Relaxed structures from a DFT study of the reaction Fe* + AlCl3(g) → [1 Al in Fe's place]* + FeCl3(g) at a top Fe atom (originally bonded to 5 O) on bare α-Fe2O3(01-12)

They can include metastable forms and reference structures, such as a clean host or a free molecule. Learned potentials proposed many of the starting structures, and made any amorphous part.

A slab (1 Al, 59 Fe and 90 O atoms, net moment 5 μB), relaxed in r2SCAN+rVV10 with the first 50 atoms held:
150
Lattice="11.3597 0 0 0.7456 11.8824 0 0 0 30" pbc="T T F"
O 6.756 0.322 6.004
O 8.846 2.264 6
O 2.361 2.699 6.004
O 4.451 4.641 6
O 9.326 5.075 6.004
O 11.416 7.017 6
O 4.932 7.452 6.004
O 7.021 9.393 6
O 11.896 9.828 6.004
O 2.627 11.77 6
Fe 8.543 0.451 6.428
Fe 1.007 1.45 6.427
Fe 4.148 2.827 6.428
Fe 7.972 3.827 6.427
Fe 11.113 5.204 6.428
Fe 3.577 6.203 6.427
Fe 6.718 7.58 6.428
Fe 10.542 8.58 6.427
Fe 2.323 9.957 6.428
Fe 6.147 10.956 6.427
O 10.634 0.677 7.007
O 4.448 0.952 7.003
O 6.24 3.054 7.007
O 11.413 3.328 7.003
O 1.845 5.43 7.007
O 7.018 5.705 7.003
O 8.81 7.807 7.007
O 2.623 8.081 7.003
O 4.415 10.183 7.007
O 9.588 10.458 7.003
Fe 2.974 0.043 7.816
Fe 6.285 1.32 7.816
Fe 9.939 2.419 7.816
Fe 1.891 3.697 7.816
Fe 5.544 4.796 7.816
Fe 8.855 6.073 7.816
Fe 1.149 7.172 7.816
Fe 4.461 8.45 7.816
Fe 8.114 9.549 7.816
Fe 11.426 10.826 7.816
O 8.187 1.076 8.26
O 1.725 1.498 8.261
O 3.792 3.453 8.26
O 8.69 3.874 8.261
O 10.757 5.829 8.26
O 4.295 6.251 8.261
O 6.363 8.206 8.26
O 11.26 8.627 8.261
O 1.968 10.582 8.26
O 6.865 11.004 8.261
O 5.604 1.517 9.605
O 10.472 1.958 9.61
O 1.212 3.891 9.608
O 6.075 4.332 9.609
O 8.176 6.266 9.606
O 1.682 6.707 9.609
O 3.78 8.645 9.607
O 8.651 9.083 9.605
O 10.75 11.025 9.607
O 4.251 11.463 9.61
Fe 8.851 0.641 9.985
Fe 0.995 1.817 9.987
Fe 4.454 3.013 9.986
Fe 7.957 4.189 9.986
Fe 11.422 5.386 9.985
Fe 3.564 6.565 9.986
Fe 7.023 7.758 9.983
Fe 10.536 8.943 9.985
Fe 2.632 10.144 9.985
Fe 6.132 11.322 9.987
O 8.103 2.43 10.749
O 6.274 9.557 10.744
O 8.047 11.676 10.744
O 1.138 0.056 10.755
O 2.903 2.17 10.757
O 9.869 4.547 10.757
O 3.706 4.806 10.755
O 5.472 6.92 10.754
O 10.675 7.181 10.75
O 1.084 9.298 10.754
Fe 3.057 0.411 11.527
Fe 6.543 1.587 11.52
Fe 10.014 2.785 11.526
Fe 2.154 3.964 11.53
Fe 5.617 5.158 11.525
Fe 9.121 6.339 11.518
Fe 1.228 7.533 11.519
Fe 4.721 8.721 11.514
Fe 8.2 9.909 11.491
Fe 11.69 11.102 11.515
O 4.935 0.271 11.904
O 9.794 0.709 11.904
O 0.535 2.644 11.902
O 5.398 3.087 11.901
O 7.499 5.02 11.899
O 1.004 5.461 11.904
O 3.106 7.395 11.898
O 7.971 7.834 11.886
O 10.079 9.772 11.884
O 3.572 10.215 11.898
O 2.312 0.724 13.248
O 7.231 1.171 13.225
O 9.285 3.112 13.248
O 2.826 3.526 13.249
O 9.78 5.928 13.248
O 0.497 7.856 13.244
O 5.375 8.28 13.244
O 7.467 10.22 13.225
O 4.891 5.483 13.251
O 0.979 10.653 13.255
Fe 9.106 0.892 13.697
Fe 1.059 2.174 13.699
Fe 4.729 3.273 13.7
Fe 8.024 4.553 13.692
Fe 11.68 5.66 13.698
Fe 3.644 6.942 13.693
Fe 7.266 8.027 13.664
Fe 10.639 9.321 13.671
Fe 2.894 10.404 13.689
Fe 6.221 11.662 13.709
O 10.943 1.258 14.506
O 4.775 1.539 14.519
O 6.56 3.639 14.51
O 0.366 3.925 14.501
O 2.164 6.033 14.511
O 7.344 6.309 14.498
O 9.107 8.5 14.514
O 2.94 8.677 14.502
O 4.716 10.779 14.502
O 9.844 11.018 14.506
Al 8.201 10.227 14.914
Fe 3.038 0.772 15.078
Fe 6.858 1.733 15.078
Fe 9.99 3.159 15.082
Fe 2.466 4.152 15.076
Fe 5.606 5.528 15.085
Fe 9.409 6.549 15.072
Fe 1.213 7.901 15.086
Fe 5.057 8.916 15.091
Fe 12.006 11.278 15.098
O 7.346 11.746 15.396
O 8.641 1.902 15.504
O 2.157 2.336 15.5
O 4.25 4.283 15.508
O 9.126 4.728 15.505
O 11.198 6.67 15.496
O 4.751 7.102 15.513
O 6.865 9.084 15.458
O 11.707 9.467 15.513
O 2.425 11.412 15.515

A molecule (3 Cl and 1 Fe atoms, net moment 5 μB), relaxed in r2SCAN+rVV10:
4
pbc="F F F"
Fe -0.001 0 0.002
Cl -1.94 -0.347 -0.79
Cl 1.264 -1.64 0.469
Cl 0.676 1.987 0.319
